Relaxed structures: Sn2As2Se5

The As and Sn atoms of Sn2As2Se5 were arranged in different patterns on the sites that they share. All patterns used one cell of 18 atoms with 8 of these sites, and the atoms and the lattice relaxed.

Sn2As2Se5 (P-3m1), P-3m1 order with 29% unlike pairs, relaxed in r2SCAN+rVV10 (VASP):
{"group": "P-3m1", "cell": {"a": 3.959, "c": 16.302}, "sites": [["As", "2c", 0, 0, 0.3323], ["Se", "1a", 0, 0, 0], ["Se", "2d", "1/3", "2/3", 0.4146], ["Se", "2d", "1/3", "2/3", 0.7739], ["Sn", "2d", "1/3", "2/3", 0.115]]}

Sn2As2Se5 (P-3m1), P-3m1 order with 29% unlike pairs, relaxed in rev-vdW-DF2 (VASP):
{"group": "P-3m1", "cell": {"a": 3.993, "c": 16.137}, "sites": [["As", "2c", 0, 0, 0.3369], ["Se", "1a", 0, 0, 0], ["Se", "2d", "1/3", "2/3", 0.4215], ["Se", "2d", "1/3", "2/3", 0.7697], ["Sn", "2d", "1/3", "2/3", 0.1167]]}

Sn2As2Se5 (P3m1), relaxed in r2SCAN+rVV10 (VASP):
{"group": "P3m1", "cell": {"a": 3.95, "c": 16.493}, "sites": [["As", "1a", 0, 0, 0.3249], ["As", "1c", "2/3", "1/3", 0.8944], ["Se", "1a", 0, 0, 0.9952], ["Se", "1b", "1/3", "2/3", 0.4058], ["Se", "1b", "1/3", "2/3", 0.809], ["Se", "1c", "2/3", "1/3", 0.2177], ["Se", "1c", "2/3", "1/3", 0.5761], ["Sn", "1a", 0, 0, 0.6675], ["Sn", "1b", "1/3", "2/3", 0.1094]]}

Sn2As2Se5 (P3m1), relaxed in rev-vdW-DF2 (VASP):
{"group": "P3m1", "cell": {"a": 3.984, "c": 16.341}, "sites": [["As", "1a", 0, 0, 0.3294], ["As", "1c", "2/3", "1/3", 0.893], ["Se", "1a", 0, 0, 0.9936], ["Se", "1b", "1/3", "2/3", 0.4121], ["Se", "1b", "1/3", "2/3", 0.8057], ["Se", "1c", "2/3", "1/3", 0.2208], ["Se", "1c", "2/3", "1/3", 0.5701], ["Sn", "1a", 0, 0, 0.664], ["Sn", "1b", "1/3", "2/3", 0.1112]]}

Sn2As2Se5 (P-3m1), P-3m1 order with 14% unlike pairs, relaxed in r2SCAN+rVV10 (VASP):
{"group": "P-3m1", "cell": {"a": 3.909, "c": 34.667}, "sites": [["As", "2c", 0, 0, 0.081], ["As", "2d", "1/3", "2/3", 0.822], ["Se", "2c", 0, 0, 0.2199], ["Se", "2d", "1/3", "2/3", 0.1309], ["Se", "2d", "1/3", "2/3", 0.4573], ["Se", "2d", "1/3", "2/3", 0.6678], ["Se", "2d", "1/3", "2/3", 0.9585], ["Sn", "2c", 0, 0, 0.4134], ["Sn", "2d", "1/3", "2/3", 0.2876]]}

Sn2As2Se5 (P-3m1), P-3m1 order with 14% unlike pairs, relaxed in rev-vdW-DF2 (VASP):
{"group": "P-3m1", "cell": {"a": 3.969, "c": 33.386}, "sites": [["As", "2c", 0, 0, 0.0797], ["As", "2d", "1/3", "2/3", 0.8201], ["Se", "2c", 0, 0, 0.2237], ["Se", "2d", "1/3", "2/3", 0.1318], ["Se", "2d", "1/3", "2/3", 0.4591], ["Se", "2d", "1/3", "2/3", 0.6609], ["Se", "2d", "1/3", "2/3", 0.9613], ["Sn", "2c", 0, 0, 0.4134], ["Sn", "2d", "1/3", "2/3", 0.2918]]}

Sn2As2Se5 (P-3m1), P-3m1 order with 0% unlike pairs, relaxed in r2SCAN+rVV10 (VASP):
{"group": "P-3m1", "cell": {"a": 4.005, "c": 31.642}, "sites": [["As", "2c", 0, 0, 0.1512], ["As", "2d", "1/3", "2/3", 0.0494], ["Se", "1a", 0, 0, 0], ["Se", "1b", 0, 0, 0.5], ["Se", "2d", "1/3", "2/3", 0.1904], ["Se", "2d", "1/3", "2/3", 0.3905], ["Se", "2d", "1/3", "2/3", 0.7253], ["Se", "2d", "1/3", "2/3", 0.9059], ["Sn", "2c", 0, 0, 0.3222], ["Sn", "2d", "1/3", "2/3", 0.5581]]}

Sn2As2Se5 (P-3m1), P-3m1 order with 0% unlike pairs, relaxed in rev-vdW-DF2 (VASP):
{"group": "P-3m1", "cell": {"a": 4.041, "c": 31.165}, "sites": [["As", "2c", 0, 0, 0.1544], ["As", "2d", "1/3", "2/3", 0.0506], ["Se", "1a", 0, 0, 0], ["Se", "1b", 0, 0, 0.5], ["Se", "2d", "1/3", "2/3", 0.1956], ["Se", "2d", "1/3", "2/3", 0.3862], ["Se", "2d", "1/3", "2/3", 0.73], ["Se", "2d", "1/3", "2/3", 0.9039], ["Sn", "2c", 0, 0, 0.3197], ["Sn", "2d", "1/3", "2/3", 0.5595]]}
